Relaxed structures from a DFT study of CH2C adsorbed on Hf/N-terminated HfN(100)

They can include metastable forms and reference structures, such as a clean host or a free molecule. Learned potentials proposed many of the starting structures, and made any amorphous part.

A slab (C2H2Hf40N40), relaxed in rev-vdW-DF2 with the first 40 atoms held:
84
Lattice="10.1277 0 0 0 10.1277 0 0 0 25" pbc="T T F"
N 0.01 0 6
Hf 5.074 0 6
N 3.048 1.013 6
Hf 8.112 1.013 6
Hf 1.023 2.026 6
N 6.087 2.026 6
Hf 4.061 3.038 6
N 9.125 3.038 6
N 2.035 4.051 6
Hf 7.099 4.051 6
Hf 0.01 5.064 6
N 5.074 5.064 6
Hf 3.048 6.077 6
N 8.112 6.077 6
N 1.023 7.089 6
Hf 6.087 7.089 6
N 4.061 8.102 6
Hf 9.125 8.102 6
Hf 2.035 9.115 6
N 7.099 9.115 6
Hf 0.01 0 8.265
N 5.074 0 8.265
Hf 3.048 1.013 8.265
N 8.112 1.013 8.265
N 1.023 2.026 8.265
Hf 6.087 2.026 8.265
N 4.061 3.038 8.265
Hf 9.125 3.038 8.265
Hf 2.035 4.051 8.265
N 7.099 4.051 8.265
N 0.01 5.064 8.265
Hf 5.074 5.064 8.265
N 3.048 6.077 8.265
Hf 8.112 6.077 8.265
Hf 1.023 7.089 8.265
N 6.087 7.089 8.265
Hf 4.061 8.102 8.265
N 9.125 8.102 8.265
N 2.035 9.115 8.265
Hf 7.099 9.115 8.265
N 3.062 1.007 10.543
Hf 8.104 0.995 10.529
Hf 1.031 2.02 10.535
Hf 4.068 3.031 10.519
Hf 7.105 4.049 10.512
N 2.041 4.053 10.548
Hf 0.007 5.073 10.528
Hf 3.044 6.083 10.524
Hf 6.113 7.097 10.532
Hf 2.031 9.11 10.534
N 0.005 10.124 10.543
Hf 5.091 10.113 10.53
N 6.089 2.021 10.559
N 9.128 3.034 10.553
N 5.074 5.064 10.558
N 8.115 6.067 10.578
N 1.018 7.09 10.569
N 4.071 8.096 10.559
Hf 9.11 8.095 10.553
N 7.099 9.126 10.568
Hf 0.074 0.088 12.69
Hf 3.065 1.015 12.698
Hf 6.097 2.018 12.708
Hf 9.146 3.038 12.7
Hf 2.042 4.028 12.702
Hf 5.06 5.061 12.704
Hf 1.086 7.05 12.726
Hf 4.068 8.105 12.709
N 5.078 -0.001 12.844
N 8.128 1.028 12.808
N 4.078 3.029 12.845
N 7.101 4.037 12.846
N 0.028 5.053 12.812
Hf 8.074 6.022 12.806
N 6.027 7.06 12.792
Hf 7.064 9.088 12.841
N 1.045 2.047 12.88
N 3.056 6.069 12.855
N 9.227 8.183 12.85
N 2.052 9.118 12.856
C 8.603 7.724 14.083
C 8.239 8.715 15.02
H 8.803 9.66 15.115
H 7.748 8.398 15.943

A slab (C2H2Hf40N40), relaxed in rev-vdW-DF2 with the first 40 atoms held:
84
Lattice="10.1277 0 0 0 10.1277 0 0 0 25" pbc="T T F"
N 0.01 0 6
Hf 5.074 0 6
N 3.048 1.013 6
Hf 8.112 1.013 6
Hf 1.023 2.026 6
N 6.087 2.026 6
Hf 4.061 3.038 6
N 9.125 3.038 6
N 2.035 4.051 6
Hf 7.099 4.051 6
Hf 0.01 5.064 6
N 5.074 5.064 6
Hf 3.048 6.077 6
N 8.112 6.077 6
N 1.023 7.089 6
Hf 6.087 7.089 6
N 4.061 8.102 6
Hf 9.125 8.102 6
Hf 2.035 9.115 6
N 7.099 9.115 6
Hf 0.01 0 8.265
N 5.074 0 8.265
Hf 3.048 1.013 8.265
N 8.112 1.013 8.265
N 1.023 2.026 8.265
Hf 6.087 2.026 8.265
N 4.061 3.038 8.265
Hf 9.125 3.038 8.265
Hf 2.035 4.051 8.265
N 7.099 4.051 8.265
N 0.01 5.064 8.265
Hf 5.074 5.064 8.265
N 3.048 6.077 8.265
Hf 8.112 6.077 8.265
Hf 1.023 7.089 8.265
N 6.087 7.089 8.265
Hf 4.061 8.102 8.265
N 9.125 8.102 8.265
N 2.035 9.115 8.265
Hf 7.099 9.115 8.265
Hf 5.06 0.002 10.53
N 3.035 1.004 10.549
Hf 8.103 1.015 10.514
Hf 1.03 2.026 10.509
N 6.1 2.033 10.543
Hf 4.08 3.036 10.526
Hf 7.116 4.074 10.532
Hf 0.001 5.095 10.517
Hf 3.028 6.088 10.533
Hf 6.106 7.076 10.533
Hf 9.132 8.072 10.516
Hf 2.018 9.09 10.531
N 9.13 3.042 10.564
N 2.041 4.05 10.559
N 5.067 5.065 10.571
N 8.116 6.08 10.598
N 1.021 7.087 10.624
N 4.065 8.102 10.573
N 7.097 9.114 10.563
N 0.007 10.126 10.558
Hf 0.011 0.018 12.695
Hf 3.066 1.019 12.701
Hf 6.074 2.018 12.7
Hf 9.125 3.029 12.703
Hf 2.056 4.027 12.698
N 0.061 4.939 12.701
Hf 5.092 5.056 12.72
Hf 4.043 8.107 12.72
N 9.087 8.231 12.7
Hf 7.085 9.135 12.706
N 8.111 1.017 12.843
N 1.028 2.025 12.838
N 7.111 4.064 12.838
N 3.051 6.069 12.823
N 6.089 7.085 12.839
N 2.024 9.116 12.82
N 4.073 3.044 12.863
Hf 8.182 6.104 12.93
N 5.066 10.119 12.865
Hf 0.936 7.058 12.965
C 9.495 6.54 14.626
H 1.445 7.221 14.994
C 0.397 6.882 15.389
H 0.474 6.913 16.484

A slab (C2H2Hf40N40), relaxed in rev-vdW-DF2 with the first 40 atoms held:
84
Lattice="10.1277 0 0 0 10.1277 0 0 0 25" pbc="T T F"
N 0.01 0 6
Hf 5.074 0 6
N 3.048 1.013 6
Hf 8.112 1.013 6
Hf 1.023 2.026 6
N 6.087 2.026 6
Hf 4.061 3.038 6
N 9.125 3.038 6
N 2.035 4.051 6
Hf 7.099 4.051 6
Hf 0.01 5.064 6
N 5.074 5.064 6
Hf 3.048 6.077 6
N 8.112 6.077 6
N 1.023 7.089 6
Hf 6.087 7.089 6
N 4.061 8.102 6
Hf 9.125 8.102 6
Hf 2.035 9.115 6
N 7.099 9.115 6
Hf 0.01 0 8.265
N 5.074 0 8.265
Hf 3.048 1.013 8.265
N 8.112 1.013 8.265
N 1.023 2.026 8.265
Hf 6.087 2.026 8.265
N 4.061 3.038 8.265
Hf 9.125 3.038 8.265
Hf 2.035 4.051 8.265
N 7.099 4.051 8.265
N 0.01 5.064 8.265
Hf 5.074 5.064 8.265
N 3.048 6.077 8.265
Hf 8.112 6.077 8.265
Hf 1.023 7.089 8.265
N 6.087 7.089 8.265
Hf 4.061 8.102 8.265
N 9.125 8.102 8.265
N 2.035 9.115 8.265
Hf 7.099 9.115 8.265
Hf 8.136 1 10.531
Hf 1.023 2.023 10.497
Hf 4.053 3.044 10.519
Hf 7.1 4.054 10.514
Hf 0.016 5.059 10.519
Hf 3.046 6.07 10.52
Hf 6.087 7.096 10.54
Hf 9.125 8.111 10.524
Hf 2.016 9.127 10.528
N 7.104 9.119 10.549
Hf 5.077 10.126 10.519
N 3.056 1.008 10.583
N 6.092 2.026 10.568
N 9.117 3.039 10.584
N 2.035 4.051 10.621
N 5.073 5.069 10.562
N 8.116 6.074 10.555
N 1.022 7.09 10.568
N 4.05 8.104 10.561
N 0.01 10.122 10.589
N 0.988 1.952 12.566
Hf 6.102 2.025 12.705
Hf 5.077 5.071 12.713
Hf 8.101 6.09 12.703
Hf 1.027 7.072 12.713
Hf 4.064 8.107 12.71
Hf 7.076 9.103 12.706
Hf 3.069 1.047 12.767
N 8.11 1.018 12.827
N 4.092 3.049 12.809
Hf 9.145 3.076 12.766
N 7.119 4.042 12.842
N 0.006 5.089 12.809
N 2.034 9.11 12.824
N 5.057 0.009 12.852
Hf 2.035 4.036 12.86
N 3.044 6.063 12.854
N 6.08 7.085 12.877
N 9.121 8.102 12.869
Hf 10.101 10.062 12.924
C 1.143 2.254 13.998
C 0.568 1.108 14.858
H 1.326 0.657 15.526
H 9.883 1.446 15.528

A slab (C2H2Hf40N40), relaxed in rev-vdW-DF2 with the first 40 atoms held:
84
Lattice="10.1277 0 0 0 10.1277 0 0 0 25" pbc="T T F"
N 0.01 0 6
Hf 5.074 0 6
N 3.048 1.013 6
Hf 8.112 1.013 6
Hf 1.023 2.026 6
N 6.087 2.026 6
Hf 4.061 3.038 6
N 9.125 3.038 6
N 2.035 4.051 6
Hf 7.099 4.051 6
Hf 0.01 5.064 6
N 5.074 5.064 6
Hf 3.048 6.077 6
N 8.112 6.077 6
N 1.023 7.089 6
Hf 6.087 7.089 6
N 4.061 8.102 6
Hf 9.125 8.102 6
Hf 2.035 9.115 6
N 7.099 9.115 6
Hf 0.01 0 8.265
N 5.074 0 8.265
Hf 3.048 1.013 8.265
N 8.112 1.013 8.265
N 1.023 2.026 8.265
Hf 6.087 2.026 8.265
N 4.061 3.038 8.265
Hf 9.125 3.038 8.265
Hf 2.035 4.051 8.265
N 7.099 4.051 8.265
N 0.01 5.064 8.265
Hf 5.074 5.064 8.265
N 3.048 6.077 8.265
Hf 8.112 6.077 8.265
Hf 1.023 7.089 8.265
N 6.087 7.089 8.265
Hf 4.061 8.102 8.265
N 9.125 8.102 8.265
N 2.035 9.115 8.265
Hf 7.099 9.115 8.265
N 3.048 1.013 10.543
Hf 8.112 1.013 10.53
Hf 1.026 2.027 10.53
Hf 4.069 3.034 10.525
Hf 7.116 4.08 10.526
Hf 10.109 5.078 10.527
Hf 3.049 6.077 10.522
Hf 6.115 7.075 10.527
Hf 9.108 8.073 10.527
Hf 2.028 9.119 10.525
Hf 5.07 10.127 10.53
N 6.095 2.034 10.563
N 9.124 3.04 10.57
N 2.03 4.056 10.561
N 5.078 5.064 10.57
N 8.112 6.077 10.558
N 1.018 7.09 10.57
N 4.067 8.097 10.561
N 7.1 9.113 10.569
N 0.001 10.119 10.563
Hf 0.013 0.007 12.71
Hf 3.048 1.013 12.706
Hf 6.083 2.018 12.71
Hf 9.134 3.04 12.725
Hf 2.045 4.045 12.706
Hf 5.075 5.07 12.722
Hf 1.022 7.084 12.721
Hf 4.051 8.109 12.706
Hf 7.09 9.113 12.724
N 7.095 4.042 12.805
N 0.058 5.04 12.778
N 3.048 6.077 12.848
N 6.039 7.114 12.777
N 9.129 8.11 12.808
N 8.112 1.013 12.851
N 1.024 2.032 12.858
N 4.071 3.036 12.853
N 2.026 9.117 12.853
N 5.073 10.122 12.858
Hf 8.111 6.075 13.028
C 8.101 6.058 15.135
C 8.095 6.055 16.457
H 8.915 5.633 17.063
H 7.27 6.477 17.056

A slab (C2H2Hf40N40), relaxed in rev-vdW-DF2 with the first 40 atoms held:
84
Lattice="10.1277 0 0 0 10.1277 0 0 0 25" pbc="T T F"
N 0.01 0 6
Hf 5.074 0 6
N 3.048 1.013 6
Hf 8.112 1.013 6
Hf 1.023 2.026 6
N 6.087 2.026 6
Hf 4.061 3.038 6
N 9.125 3.038 6
N 2.035 4.051 6
Hf 7.099 4.051 6
Hf 0.01 5.064 6
N 5.074 5.064 6
Hf 3.048 6.077 6
N 8.112 6.077 6
N 1.023 7.089 6
Hf 6.087 7.089 6
N 4.061 8.102 6
Hf 9.125 8.102 6
Hf 2.035 9.115 6
N 7.099 9.115 6
Hf 0.01 0 8.265
N 5.074 0 8.265
Hf 3.048 1.013 8.265
N 8.112 1.013 8.265
N 1.023 2.026 8.265
Hf 6.087 2.026 8.265
N 4.061 3.038 8.265
Hf 9.125 3.038 8.265
Hf 2.035 4.051 8.265
N 7.099 4.051 8.265
N 0.01 5.064 8.265
Hf 5.074 5.064 8.265
N 3.048 6.077 8.265
Hf 8.112 6.077 8.265
Hf 1.023 7.089 8.265
N 6.087 7.089 8.265
Hf 4.061 8.102 8.265
N 9.125 8.102 8.265
N 2.035 9.115 8.265
Hf 7.099 9.115 8.265
Hf 8.121 0.982 10.517
Hf 1.006 2.003 10.532
Hf 4.042 3.041 10.526
N 2.022 4.043 10.543
Hf 7.092 4.051 10.509
Hf 0.019 5.061 10.514
N 5.088 5.073 10.549
Hf 3.062 6.075 10.53
Hf 6.104 7.115 10.531
Hf 9.118 8.133 10.516
Hf 2.016 9.128 10.533
Hf 5.094 10.116 10.533
N 3.055 1.012 10.571
N 6.082 2.026 10.559
N 9.12 3.034 10.564
N 8.115 6.079 10.558
N 1.026 7.09 10.563
N 4.057 8.103 10.573
N 7.101 9.117 10.624
N 0.006 10.124 10.598
Hf 3.03 1.02 12.72
N 8.062 1.137 12.701
Hf 6.066 2.049 12.698
Hf 9.125 3.047 12.703
Hf 2.048 4.059 12.7
Hf 5.056 5.058 12.701
Hf 8.112 6.059 12.695
Hf 1.037 7.069 12.706
N 9.162 7.974 12.7
Hf 4.079 8.097 12.72
N 5.071 0.008 12.823
N 1.012 2.013 12.838
N 7.094 4.052 12.838
N 0.011 5.059 12.843
N 6.098 7.089 12.821
N 2.033 9.119 12.839
N 4.049 3.033 12.863
N 3.056 6.086 12.865
Hf 10.068 10.1 12.929
Hf 7.186 9.147 12.965
C 8.755 9.666 14.626
H 6.676 8.99 14.993
C 7.723 9.329 15.389
H 7.644 9.301 16.484
